Relaxed structures from a DFT study of the reaction Si-Si + H2O → Si-OH + H-Si of one molecule with one Si-Si bond in hydrogenated amorphous silicon, with 10% H (modelled as H12Si108)

They can include metastable forms, forms that only their symmetry keeps from distorting, and reference structures, such as a clean host or a free molecule. Many lattices were held, and may come from another functional. Learned potentials proposed many of the starting structures, and made any amorphous part.

A cell of the film with the gas or its products, at a minimum along the reaction's path (14 H, 1 O and 108 Si atoms), relaxed in r2SCAN+rVV10:
123
Lattice="12.8895 0.1706 -0.2173 0.1676 13.565 -0.2378 -0.2162 -0.2357 13.3633" pbc="T T T"
H 11.979 3.511 -0.241
Si 12.37 2.077 -0.147
Si 3.962 8.954 0.104
Si 11.483 10.651 0.201
Si 4.759 13.227 0.176
Si 6.178 6.104 0.328
Si 8.454 5.279 0.546
H 11.035 7.1 0.625
Si 9.556 7.337 0.655
Si 0.854 11.078 0.69
H 11.254 13.478 1.038
Si 3.138 3.31 1.158
H 1.837 4.047 1.171
Si 7.186 9.895 1.199
Si 8.53 13.305 1.208
Si 6.529 12.111 1.3
Si 5.669 8.127 1.435
Si 7.1 1.803 1.709
Si 11.976 0.987 1.847
Si 4.769 4.883 1.751
Si 2.715 9.989 1.829
Si 3.147 13.379 1.887
Si 0.924 12.851 2.167
Si 8.169 3.761 2.317
Si 9.06 9.029 2.282
Si 10.858 10.532 2.522
Si 3.342 1.854 3.003
H 10.924 6.608 2.952
Si 3.377 6.033 3.188
Si 9.655 12.587 3.154
H 12.748 4.683 3.265
Si 3.845 11.651 3.26
Si 2.511 8.19 3.392
Si 6.401 4.71 3.493
Si 6 12.594 3.499
Si 5.572 1.432 3.582
Si 4.845 7.805 3.61
Si 10.691 1.042 3.757
Si 9.343 2.874 4.122
Si 10.492 6.755 4.376
Si 8.611 8.168 4.409
Si 12.4 10.362 4.39
Si 0.654 12.269 4.466
Si 6.693 6.817 4.615
H 5.556 10.419 4.688
Si 7.973 12.026 4.712
Si 0.377 4.604 4.885
Si 2.691 4.687 5.034
Si 2.683 2.293 5.219
Si 5.905 3.182 5.194
Si 1.075 8.39 5.248
Si 2.818 12.011 5.305
Si 10.065 4.695 5.353
H 5.315 9.091 5.434
Si 12.131 0.673 5.474
O 5.726 9.973 5.541
Si 12.485 6.821 5.564
Si 7.895 2.178 5.826
Si 8.605 10.062 5.869
Si 0.461 2.526 5.988
H 11.213 4.207 6.182
Si 10.928 10.678 6.199
Si 7.556 0.04 6.65
Si 3.347 0.477 6.673
Si 6.746 6.293 6.885
Si 11.351 12.919 6.896
Si 2.743 8.119 7.038
Si 3.305 10.433 6.965
Si 5.287 4.483 7.146
Si 3.241 5.652 7.102
Si 8.813 5.255 7.185
Si 5.433 -0.06 7.677
Si 8.352 3.118 7.872
Si 12.081 7.304 7.86
Si 12.103 9.647 7.93
Si 7.374 10.1 7.936
Si 5.257 11.255 8.1
Si 9.401 13.33 8.059
Si 1.263 10.691 8.218
Si 0.792 2.886 8.299
Si 1.898 0.835 8.631
Si 6.655 7.937 8.588
Si 0.327 12.776 8.566
Si 10.152 6.257 8.767
Si 6.288 3.322 8.94
Si 2.108 4.714 9.035
Si 9.755 1.876 9.204
Si 8.947 11.313 9.298
Si 2.557 7.988 9.44
Si 11.851 2.964 9.601
Si 5.499 1.187 9.666
Si 0.78 6.517 9.699
Si 8.255 6.928 9.939
Si 11.102 10.459 9.904
Si 4.842 7.621 10.084
Si 2.188 10.113 10.244
Si 4.329 11.021 10.248
Si 7.197 4.853 10.472
Si 12.306 12.48 10.451
Si 3.274 0.974 10.576
Si 10.881 4.933 10.594
H 12.527 2.182 10.69
Si 3.323 4.55 11.18
Si 6.946 0.499 11.425
Si 8.96 1.758 11.367
Si 5.302 5.754 11.419
Si 12.279 6.739 11.399
Si 8.07 11.848 11.385
Si 5.083 9.36 11.61
Si 3.378 12.597 11.583
Si 11.035 8.868 11.692
Si 8.946 4.077 11.837
Si 8.837 8.087 11.905
Si 1.288 11.535 11.908
Si 10.793 0.398 11.972
H 2.365 5.317 12.045
Si 3.605 2.515 12.324
Si 7.272 9.791 12.26
H 0.125 6.254 12.879
Si 9.833 12.316 12.898
H 2.8 7.653 12.999
Si 5.568 1.378 13.14
H 0.717 1.537 13.106

A cell of the film with the gas or its products, at a minimum along the reaction's path (14 H, 1 O and 108 Si atoms), relaxed in r2SCAN+rVV10:
123
Lattice="12.8895 0.1706 -0.2173 0.1676 13.565 -0.2378 -0.2162 -0.2357 13.3633" pbc="T T T"
H 11.99 3.525 -0.239
Si 12.379 2.092 -0.132
Si 3.994 8.937 0.14
Si 11.501 10.674 0.192
Si 4.758 13.227 0.18
Si 6.199 6.15 0.353
Si 8.462 5.29 0.563
H 11.059 7.085 0.607
Si 0.861 11.148 0.65
Si 9.584 7.337 0.654
H 11.228 13.503 1.041
Si 7.257 9.94 1.184
Si 8.538 13.301 1.208
Si 3.178 3.426 1.251
H 1.839 4.094 1.268
Si 6.53 12.126 1.326
Si 5.77 8.185 1.438
Si 7.114 1.78 1.716
Si 2.662 10.015 1.77
Si 11.952 1.005 1.855
Si 4.747 5.074 1.875
Si 3.136 13.42 1.885
Si 0.916 12.885 2.167
Si 8.192 3.73 2.297
Si 9.114 9.036 2.273
Si 10.884 10.556 2.517
Si 3.388 1.881 3.01
H 11.121 6.627 2.967
Si 3.831 11.66 3.23
Si 9.651 12.586 3.164
H 12.797 4.742 3.31
Si 2.207 8.25 3.327
Si 3.566 6.349 3.433
Si 6.461 4.663 3.5
Si 5.97 12.554 3.532
Si 5.602 1.397 3.592
Si 5.33 7.853 3.733
Si 10.688 1.045 3.776
Si 9.335 2.868 4.127
H 3.133 9.05 4.207
Si 10.609 6.727 4.367
Si 8.779 8.155 4.407
Si 12.363 10.394 4.415
O 5.306 9.364 4.453
Si 0.654 12.282 4.467
Si 7.018 6.666 4.631
Si 7.949 12.003 4.713
Si 0.453 4.637 4.921
Si 2.762 4.755 5.063
Si 2.753 2.336 5.228
Si 5.909 3.161 5.208
Si 10.092 4.685 5.336
Si 0.924 8.368 5.264
Si 2.829 12.04 5.282
H 5.125 9.358 5.408
Si 12.158 0.706 5.472
Si 12.484 6.774 5.675
Si 7.904 2.174 5.841
Si 8.624 10.049 5.856
Si 0.522 2.549 5.994
H 11.252 4.149 6.121
Si 10.917 10.733 6.222
Si 7.567 0.032 6.655
Si 3.371 0.498 6.679
Si 6.834 6.267 6.903
Si 3.279 10.442 6.934
Si 11.37 12.968 6.903
Si 2.7 8.119 7.004
Si 5.33 4.5 7.155
Si 8.897 5.237 7.219
Si 3.278 5.666 7.153
Si 5.447 -0.046 7.693
Si 8.391 3.108 7.884
Si 12.081 7.318 7.929
Si 12.106 9.665 7.925
Si 7.368 10.079 7.908
Si 5.255 11.253 8.056
Si 9.415 13.349 8.064
Si 1.27 10.713 8.226
Si 0.815 2.902 8.314
Si 6.679 7.924 8.586
Si 0.348 12.806 8.565
Si 1.928 0.86 8.653
Si 10.181 6.252 8.829
Si 6.326 3.336 8.947
Si 2.131 4.722 9.068
Si 9.775 1.877 9.235
Si 8.947 11.324 9.271
Si 2.572 7.998 9.421
Si 11.875 2.968 9.623
Si 5.511 1.216 9.681
Si 0.806 6.529 9.736
Si 11.107 10.471 9.903
Si 8.268 6.931 9.958
Si 4.859 7.623 10.076
Si 2.2 10.114 10.242
Si 4.342 11.007 10.226
Si 12.308 12.504 10.438
Si 7.21 4.861 10.496
Si 3.292 1.023 10.617
Si 10.918 4.934 10.646
H 12.566 2.182 10.699
Si 3.34 4.574 11.212
Si 6.956 0.516 11.433
Si 8.97 1.772 11.393
Si 5.319 5.774 11.441
Si 12.31 6.753 11.439
Si 8.076 11.862 11.361
Si 5.098 9.357 11.615
Si 3.413 12.61 11.56
Si 11.051 8.879 11.697
Si 8.962 4.09 11.86
Si 8.852 8.097 11.914
Si 1.306 11.578 11.875
Si 10.807 0.411 11.984
H 2.382 5.346 12.074
Si 7.292 9.809 12.245
Si 3.63 2.567 12.399
H 0.154 6.296 12.925
Si 9.835 12.319 12.888
H 2.897 7.578 13.039
H 0.73 1.549 13.142
Si 5.577 1.377 13.156

A cell of the film after the reaction (14 H, 1 O and 108 Si atoms), relaxed in r2SCAN+rVV10:
123
Lattice="12.8895 0.1706 -0.2173 0.1676 13.565 -0.2378 -0.2162 -0.2357 13.3633" pbc="T T T"
H 11.991 3.52 -0.22
Si 12.385 2.087 -0.121
Si 3.99 8.942 0.146
Si 11.516 10.667 0.208
Si 4.773 13.221 0.187
Si 6.19 6.139 0.356
Si 8.458 5.287 0.569
H 11.061 7.086 0.622
Si 9.584 7.334 0.662
Si 0.892 11.094 0.692
H 11.246 13.488 1.054
Si 7.25 9.928 1.193
Si 8.546 13.303 1.223
Si 3.178 3.402 1.262
H 1.836 4.066 1.289
Si 6.54 12.121 1.337
Si 5.756 8.172 1.445
Si 7.116 1.786 1.738
Si 11.973 0.99 1.864
Si 4.735 5.066 1.883
Si 2.681 9.934 1.851
Si 3.158 13.377 1.902
H 0.601 7.55 2.222
Si 0.933 12.864 2.176
Si 8.179 3.751 2.326
Si 9.114 9.035 2.28
Si 10.892 10.55 2.53
Si 3.385 1.849 3.018
H 11.053 6.622 2.963
Si 1.823 7.973 2.984
Si 9.662 12.583 3.173
H 12.786 4.724 3.308
Si 3.827 11.615 3.272
Si 3.452 6.348 3.366
Si 6.438 4.7 3.52
Si 5.97 12.546 3.542
Si 5.601 1.398 3.612
Si 5.165 7.874 3.724
Si 10.697 1.048 3.781
Si 9.354 2.883 4.136
Si 10.595 6.744 4.38
Si 8.742 8.158 4.41
Si 12.403 10.38 4.414
O 4.827 9.33 4.485
Si 0.662 12.287 4.479
Si 6.909 6.745 4.643
Si 7.961 12.007 4.725
H 5.604 9.803 4.827
Si 0.433 4.639 4.922
Si 2.744 4.755 5.048
Si 2.747 2.336 5.228
Si 5.915 3.172 5.218
Si 1.052 8.384 5.187
Si 2.83 12.047 5.311
Si 10.103 4.698 5.358
Si 12.16 0.706 5.484
Si 12.525 6.833 5.629
Si 7.913 2.181 5.843
Si 8.642 10.048 5.87
Si 0.518 2.552 6.002
H 11.259 4.181 6.158
Si 10.948 10.718 6.221
Si 7.571 0.04 6.662
Si 3.373 0.509 6.694
Si 6.817 6.277 6.912
Si 3.313 10.435 6.933
Si 11.379 12.958 6.911
Si 2.761 8.128 6.978
Si 3.282 5.667 7.134
Si 5.328 4.496 7.166
Si 8.879 5.243 7.219
Si 5.452 -0.037 7.706
Si 8.387 3.111 7.891
Si 12.098 7.319 7.903
Si 12.122 9.663 7.94
Si 7.378 10.081 7.92
Si 5.271 11.26 8.062
Si 9.422 13.345 8.068
Si 1.289 10.71 8.218
Si 0.82 2.905 8.32
Si 6.68 7.929 8.598
Si 0.355 12.799 8.581
Si 1.928 0.861 8.667
Si 10.187 6.259 8.811
Si 6.326 3.337 8.96
Si 2.138 4.727 9.061
Si 9.78 1.878 9.234
Si 8.956 11.325 9.285
Si 2.568 7.998 9.399
Si 11.878 2.973 9.626
Si 5.515 1.216 9.699
Si 0.806 6.529 9.727
Si 11.115 10.47 9.912
Si 8.28 6.937 9.959
Si 4.851 7.628 10.079
Si 2.21 10.109 10.238
Si 4.348 11.011 10.229
Si 7.218 4.868 10.499
Si 12.324 12.493 10.46
Si 3.292 1.017 10.633
Si 10.916 4.941 10.637
H 12.562 2.188 10.707
Si 3.346 4.571 11.209
Si 6.964 0.517 11.447
Si 8.981 1.771 11.395
Si 5.322 5.775 11.44
Si 12.312 6.754 11.431
Si 8.083 11.86 11.377
Si 5.092 9.361 11.623
Si 3.413 12.601 11.575
Si 11.055 8.879 11.706
Si 8.967 4.091 11.864
Si 8.857 8.098 11.921
Si 1.319 11.538 11.899
Si 10.815 0.407 11.993
H 2.388 5.346 12.069
Si 7.289 9.805 12.252
Si 3.636 2.566 12.406
H 0.159 6.289 12.914
Si 9.847 12.317 12.903
H 2.894 7.588 13.031
H 0.735 1.551 13.145
Si 5.585 1.379 13.172

A cell of the film with the gas or its products, at a minimum along the reaction's path (14 H, 1 O and 108 Si atoms), relaxed in r2SCAN+rVV10:
123
Lattice="13.0923 -0.1068 0.4186 -0.1023 13.1515 -0.1951 0.4196 -0.1973 13.6696" pbc="T T T"
H 3.459 3.365 0.296
Si 2.025 6.046 0.336
H 6.869 0.521 0.429
Si 9.137 2.699 0.404
Si 8.784 10.207 0.544
Si 12.238 4.75 0.573
Si 4.465 8.547 0.62
Si 4.898 10.848 0.639
Si 9.464 12.36 1.105
Si 5.843 5.119 1.332
Si 11.312 2.743 1.36
Si 3.536 4.427 1.353
Si 0.11 6.379 1.684
Si 3.051 11.817 1.693
Si 11.725 12.398 1.713
Si 6.793 10.647 1.822
Si 7.814 3.919 1.879
Si 12.872 10.253 1.93
Si 9.253 5.832 2.019
Si 7.767 7.586 1.963
Si 9.624 8.993 2.325
Si 11.84 8.245 2.59
Si 4.262 7.992 2.9
Si 8.026 12.226 2.897
Si 3.265 0.698 3.133
Si 1.411 10.848 3.107
Si 6.06 6.568 3.159
Si 2.768 3.088 3.28
Si 11.632 2.618 3.695
Si 5.793 9.564 3.7
Si 12.082 0.292 4.035
Si 0.723 6.052 3.957
Si 1.162 13.032 3.954
Si 7.74 3.001 4.067
Si 9.22 10.588 4.059
Si 0.55 3.684 4.198
Si 9.969 6.051 4.336
Si 7.311 0.726 4.485
Si 2.692 7.406 4.542
Si 4.993 0.203 4.799
Si 11.925 7.341 4.775
Si 9.866 3.768 4.855
Si 1.542 9.402 4.971
Si 7.664 9.233 5.153
Si 10.585 12.108 5.239
Si 4.864 11.084 5.252
Si 3.777 3.385 5.393
Si 6.308 6.17 5.444
Si 6.141 3.88 5.529
Si 8.454 7.157 5.861
Si 1.929 12.867 6.136
Si 8.734 0.112 6.275
Si 4.253 6.91 6.394
Si 2.823 10.732 6.356
Si 3.836 1.278 6.509
Si 12.607 8.812 6.501
Si 6.37 10.228 6.815
Si 12.867 3.408 6.92
Si 3.082 4.942 7.039
Si 11.577 10.932 7.024
Si 10.502 3.594 7.085
Si 8.917 1.972 7.686
Si 6.897 3.288 7.67
Si 0.831 5.284 7.749
Si 7.858 11.739 7.677
Si 13.165 12.513 7.872
Si 5.392 8.4 7.973
Si 9.167 7.958 8.099
Si 9.612 10.318 8.244
Si 13.006 1.627 8.425
Si 5.11 1.965 8.372
Si 12.96 7.316 8.373
Si 2.407 10.231 8.664
H 4.464 6.276 8.802
H 7.439 12.575 8.832
Si 3.567 3.601 8.916
Si 10.218 4.76 9.13
Si 7.187 7.302 9.217
H 5.26 12.111 9.337
H 5.422 0.975 9.43
Si 1.591 2.497 9.454
Si 6.747 4.979 9.466
Si 10.863 6.962 9.45
Si 1.006 11.93 9.455
Si 1.293 8.328 9.588
Si 4.248 9.341 9.735
Si 9.141 1.64 9.969
Si 0.689 4.557 10.123
Si 4.448 5.462 10.077
Si 11.481 1.613 10.191
H 7.046 10.867 10.431
Si 5.574 11.099 10.381
H 3.632 0.38 10.47
Si 8.506 3.914 10.538
Si 9.954 10.822 10.498
Si 2.172 0.623 10.673
Si 11.565 3.811 10.805
Si 3.268 7.484 10.794
Si 12.235 11.106 11.082
Si 9.343 -0.165 11.48
Si 7.278 7.942 11.576
H 6.217 8.989 11.743
Si 13.002 9.014 11.817
Si 11.066 7.596 11.876
Si 11.668 0.095 12.023
H 5.843 1.644 12.024
O 6.075 2.586 12.011
Si 9.287 9.117 12.032
H 2.067 3.173 12.449
Si 9.854 4.119 12.417
Si 1.422 4.52 12.374
Si 4.77 11.826 12.411
H 5.558 2.967 12.739
H 5.181 0.116 12.885
Si 1.872 0.603 12.96
Si 2.989 7.888 13.079
Si 1.349 9.587 13.207
Si 2.551 11.615 13.17
Si 8.705 0.393 13.614
Si 10.826 5.86 13.578
H 2.874 1.426 13.698
Si 6.758 6.965 13.746
Si 12.757 0.705 14.002

A cell of the film with the gas or its products, at a minimum along the reaction's path (14 H, 1 O and 108 Si atoms), relaxed in r2SCAN+rVV10:
123
Lattice="13.0923 -0.1068 0.4186 -0.1023 13.1515 -0.1951 0.4196 -0.1973 13.6696" pbc="T T T"
Si 6.33 7.144 0.097
H 3.455 3.328 0.343
Si 2.058 6.032 0.333
H 6.883 0.536 0.414
Si 9.173 2.692 0.388
Si 8.776 10.179 0.525
Si 12.257 4.76 0.575
Si 4.45 8.536 0.62
Si 4.902 10.835 0.644
Si 9.465 12.334 1.075
Si 5.857 5.089 1.33
Si 11.344 2.743 1.358
Si 3.559 4.413 1.37
Si 0.147 6.382 1.685
Si 3.052 11.813 1.677
Si 11.724 12.382 1.691
Si 6.798 10.622 1.82
Si 7.839 3.904 1.861
Si 12.879 10.243 1.91
Si 9.26 5.825 2.007
Si 7.767 7.571 1.971
Si 9.633 8.971 2.305
Si 11.854 8.235 2.574
Si 4.263 7.959 2.91
Si 8.039 12.204 2.878
Si 3.268 0.703 3.111
Si 1.418 10.831 3.085
Si 6.066 6.536 3.163
Si 2.804 3.118 3.332
Si 11.662 2.603 3.693
Si 5.802 9.534 3.693
Si 1.164 13.021 3.916
Si 12.084 0.269 4.016
Si 7.77 2.982 4.048
Si 0.738 6.044 3.963
Si 9.23 10.562 4.037
Si 0.578 3.678 4.204
Si 9.983 6.037 4.323
Si 7.325 0.707 4.466
Si 2.711 7.386 4.581
Si 5.001 0.176 4.746
Si 9.897 3.755 4.843
Si 11.934 7.33 4.758
Si 1.547 9.387 4.953
Si 7.676 9.211 5.143
Si 4.875 11.065 5.235
Si 10.596 12.07 5.218
Si 3.816 3.403 5.462
Si 6.182 3.861 5.521
Si 6.327 6.154 5.454
Si 8.466 7.134 5.855
Si 1.915 12.861 6.098
Si 8.755 0.075 6.249
Si 2.819 10.741 6.316
Si 3.844 1.239 6.447
Si 4.295 6.913 6.444
Si 12.613 8.794 6.482
Si 6.383 10.209 6.803
Si 12.936 3.417 6.926
Si 11.563 10.897 7.019
Si 10.571 3.571 7.061
Si 3.206 4.953 7.21
Si 8.995 1.93 7.65
Si 6.957 3.186 7.626
Si 7.872 11.72 7.665
Si 0.905 5.282 7.799
Si 13.151 12.505 7.84
Si 5.389 8.409 7.999
Si 9.121 7.89 8.12
Si 9.595 10.267 8.248
Si 5.167 1.824 8.262
Si 13.06 1.619 8.409
Si 12.972 7.307 8.352
Si 2.388 10.292 8.614
H 7.468 12.563 8.819
Si 3.703 3.465 8.985
Si 10.362 4.727 9.113
Si 7.114 7.203 9.245
H 5.473 0.824 9.308
Si 1.675 2.447 9.419
Si 6.817 4.834 9.409
Si 10.876 6.948 9.434
Si 0.98 11.952 9.436
H 5.359 12.183 9.388
Si 1.221 8.431 9.55
Si 4.237 9.458 9.696
Si 9.222 1.611 9.931
Si 0.793 4.503 10.135
Si 11.55 1.608 10.182
H 3.784 6.409 10.211
Si 5.612 11.143 10.412
H 3.652 0.307 10.476
Si 8.647 3.891 10.458
H 7.069 10.829 10.458
Si 9.939 10.807 10.495
Si 2.197 0.593 10.672
Si 3.158 7.672 10.71
Si 11.671 3.798 10.815
Si 5.031 4.145 10.784
Si 12.217 11.121 11.075
Si 9.358 -0.169 11.466
O 5.666 2.821 11.569
Si 7.248 7.896 11.584
H 6.178 8.939 11.716
H 4.553 5.101 11.825
Si 12.97 9.042 11.813
Si 11.061 7.587 11.859
Si 11.679 0.103 12.017
Si 9.26 9.086 12.012
H 5.098 2.33 12.179
Si 9.919 4.1 12.391
Si 1.451 4.494 12.4
Si 4.792 11.851 12.436
H 2.056 3.132 12.517
H 5.192 0.138 12.918
Si 1.883 0.581 12.954
Si 2.994 7.871 13.04
Si 1.351 9.573 13.187
Si 2.562 11.594 13.153
Si 8.718 0.393 13.597
Si 10.841 5.856 13.571
H 2.893 1.395 13.695
Si 12.77 0.7 13.995

A cell of the film after the reaction (14 H, 1 O and 108 Si atoms), relaxed in r2SCAN+rVV10:
123
Lattice="13.0923 -0.1068 0.4186 -0.1023 13.1515 -0.1951 0.4196 -0.1973 13.6696" pbc="T T T"
Si 6.316 7.148 0.104
H 3.442 3.333 0.346
Si 2.044 6.037 0.342
H 6.868 0.539 0.42
Si 9.158 2.696 0.395
Si 8.762 10.183 0.532
Si 12.243 4.764 0.583
Si 4.437 8.54 0.628
Si 4.888 10.84 0.652
Si 9.45 12.337 1.082
Si 5.841 5.093 1.338
Si 11.329 2.747 1.365
Si 3.544 4.415 1.373
Si 0.133 6.385 1.693
Si 3.036 11.818 1.684
Si 11.71 12.386 1.699
Si 6.784 10.626 1.827
Si 7.823 3.909 1.868
Si 12.864 10.246 1.918
Si 9.246 5.829 2.014
Si 7.753 7.574 1.978
Si 9.618 8.974 2.312
Si 11.839 8.238 2.582
Si 4.25 7.963 2.918
Si 8.025 12.208 2.885
Si 3.252 0.708 3.116
Si 1.404 10.834 3.093
Si 6.053 6.54 3.171
Si 2.79 3.123 3.337
Si 11.648 2.607 3.7
Si 5.788 9.538 3.7
Si 1.149 13.024 3.923
Si 12.07 0.273 4.023
Si 0.724 6.048 3.971
Si 9.216 10.565 4.044
Si 7.757 2.986 4.054
Si 0.564 3.681 4.211
Si 9.969 6.041 4.33
Si 7.311 0.711 4.473
Si 2.698 7.389 4.588
Si 4.986 0.179 4.749
Si 9.883 3.759 4.85
Si 11.92 7.333 4.766
Si 1.534 9.39 4.96
Si 7.663 9.215 5.151
Si 4.861 11.069 5.241
Si 10.582 12.073 5.225
Si 3.802 3.408 5.466
Si 6.168 3.865 5.528
Si 6.313 6.158 5.461
Si 8.452 7.138 5.862
Si 1.901 12.864 6.104
Si 8.741 0.079 6.256
Si 2.806 10.744 6.324
Si 3.829 1.243 6.449
Si 4.281 6.916 6.451
Si 12.6 8.798 6.49
Si 6.369 10.214 6.811
Si 12.922 3.42 6.933
Si 11.549 10.901 7.026
Si 10.558 3.575 7.068
Si 3.192 4.957 7.217
Si 6.944 3.189 7.632
Si 8.983 1.933 7.657
Si 7.859 11.723 7.673
Si 0.891 5.285 7.806
Si 13.138 12.508 7.847
Si 5.375 8.413 8.006
Si 9.108 7.894 8.127
Si 5.155 1.824 8.261
Si 9.582 10.271 8.255
Si 13.046 1.623 8.416
Si 12.96 7.311 8.36
Si 2.375 10.293 8.622
H 7.454 12.566 8.827
Si 3.69 3.462 8.987
Si 10.351 4.731 9.12
H 5.455 0.819 9.305
Si 7.101 7.208 9.251
Si 1.661 2.45 9.425
Si 6.806 4.84 9.413
Si 10.864 6.952 9.441
Si 0.967 11.953 9.443
H 5.344 12.183 9.395
Si 1.21 8.431 9.559
Si 4.224 9.459 9.705
Si 9.209 1.616 9.938
Si 0.78 4.507 10.142
Si 11.537 1.611 10.189
H 3.777 6.407 10.233
Si 5.599 11.144 10.419
H 3.637 0.313 10.488
Si 8.635 3.896 10.463
H 7.056 10.833 10.468
Si 9.926 10.811 10.503
Si 2.181 0.596 10.68
Si 3.147 7.672 10.721
Si 11.658 3.801 10.823
Si 5.027 4.13 10.783
Si 12.204 11.123 11.082
Si 9.344 -0.165 11.473
O 5.689 2.799 11.534
Si 7.235 7.899 11.591
H 6.165 8.943 11.724
H 4.548 5.067 11.841
Si 12.957 9.044 11.82
Si 11.048 7.59 11.866
Si 11.665 0.106 12.024
H 5.11 2.193 12.02
Si 9.246 9.089 12.019
Si 9.906 4.104 12.397
Si 1.438 4.5 12.408
Si 4.775 11.852 12.442
H 2.042 3.137 12.525
H 5.174 0.142 12.922
Si 1.868 0.586 12.963
Si 2.979 7.876 13.05
Si 1.336 9.577 13.195
Si 2.546 11.598 13.161
Si 8.704 0.397 13.604
Si 10.828 5.86 13.578
H 2.879 1.4 13.701
Si 12.755 0.704 14.003

A cell of the film with the gas or its products, at a minimum along the reaction's path (14 H, 1 O and 108 Si atoms), relaxed in r2SCAN+rVV10:
123
Lattice="12.8895 0.1706 -0.2173 0.1676 13.565 -0.2378 -0.2162 -0.2357 13.3633" pbc="T T T"
Si 12.36 2.091 -0.153
H 11.948 3.52 -0.241
Si 3.994 8.973 0.089
Si 11.494 10.674 0.174
Si 4.721 13.153 0.183
Si 6.229 6.242 0.35
Si 8.52 5.341 0.546
H 11.104 7.153 0.597
Si 9.626 7.384 0.632
Si 0.864 11.1 0.659
H 11.246 13.471 1.016
Si 3.119 3.382 1.201
Si 7.219 9.922 1.182
Si 8.533 13.3 1.202
H 1.819 4.121 1.279
Si 6.525 12.113 1.309
Si 5.666 8.216 1.512
Si 7.074 1.756 1.719
Si 11.964 0.981 1.828
Si 4.794 4.968 1.756
Si 2.725 10.014 1.794
Si 3.139 13.373 1.891
Si 0.919 12.856 2.158
Si 8.158 3.753 2.276
Si 9.089 9.048 2.261
Si 10.875 10.55 2.501
H 10.948 6.614 2.913
Si 3.36 1.858 2.985
Si 9.651 12.58 3.147
H 12.794 4.704 3.222
Si 3.543 6.176 3.267
Si 3.848 11.638 3.256
Si 2.497 8.212 3.356
Si 6.42 4.737 3.48
Si 5.979 12.556 3.522
Si 5.578 1.409 3.598
Si 10.682 1.043 3.738
Si 4.897 8.16 3.758
Si 9.341 2.881 4.085
Si 10.513 6.756 4.336
Si 8.623 8.153 4.368
Si 12.404 10.377 4.371
Si 0.65 12.283 4.455
Si 6.658 6.868 4.588
Si 7.954 12.013 4.703
Si 0.424 4.631 4.842
Si 2.739 4.718 5.009
Si 2.715 2.312 5.198
Si 5.913 3.199 5.177
Si 1.085 8.416 5.22
Si 10.086 4.696 5.311
Si 2.819 12.022 5.28
Si 12.14 0.704 5.448
Si 12.51 6.836 5.522
Si 7.906 2.192 5.804
Si 8.614 10.045 5.826
Si 0.491 2.557 5.96
H 11.237 4.206 6.133
Si 10.928 10.691 6.175
Si 7.558 0.054 6.63
Si 3.358 0.487 6.653
Si 6.773 6.315 6.85
Si 3.32 10.424 6.904
Si 11.353 12.939 6.862
Si 2.766 8.118 7.002
Si 5.32 4.505 7.134
Si 8.84 5.274 7.145
Si 3.266 5.655 7.093
Si 5.439 -0.016 7.677
Si 8.366 3.144 7.846
Si 12.122 7.314 7.817
Si 12.126 9.657 7.892
Si 7.36 10.102 7.871
Si 5.263 11.279 8.03
Si 9.41 13.355 8.032
Si 1.291 10.704 8.187
Si 0.825 2.901 8.275
Si 6.667 7.955 8.549
Si 0.331 12.783 8.526
Si 1.901 0.835 8.604
Si 10.189 6.287 8.715
Si 6.318 3.369 8.944
Si 2.154 4.717 9.038
Si 9.771 1.903 9.175
Si 8.946 11.325 9.242
Si 2.581 8.005 9.401
Si 11.881 2.979 9.569
Si 5.493 1.236 9.674
Si 0.819 6.528 9.662
Si 8.31 6.997 9.88
Si 11.107 10.472 9.858
Si 4.858 7.64 10.047
Si 2.205 10.121 10.217
Si 4.348 11.018 10.198
Si 7.264 4.946 10.432
Si 12.306 12.494 10.413
Si 10.956 4.976 10.537
Si 3.25 0.99 10.564
H 12.546 2.207 10.67
Si 3.384 4.545 11.196
Si 8.973 1.777 11.336
Si 8.079 11.847 11.338
Si 6.932 0.47 11.425
Si 5.353 5.811 11.404
Si 12.326 6.783 11.363
Si 3.394 12.592 11.545
Si 5.104 9.369 11.581
Si 11.062 8.899 11.66
Si 9.044 4.168 11.777
Si 10.799 0.411 11.949
Si 8.87 8.112 11.876
Si 1.292 11.55 11.868
H 2.432 5.367 12.021
Si 7.29 9.8 12.241
Si 3.498 2.484 12.361
O 6.33 3.122 12.484
H 7.301 3.091 12.642
H 0.168 6.291 12.841
Si 9.83 12.329 12.871
H 2.855 7.642 13.004
Si 5.506 1.323 13.145
H 0.71 1.576 13.109
H 5.981 3.824 13.08
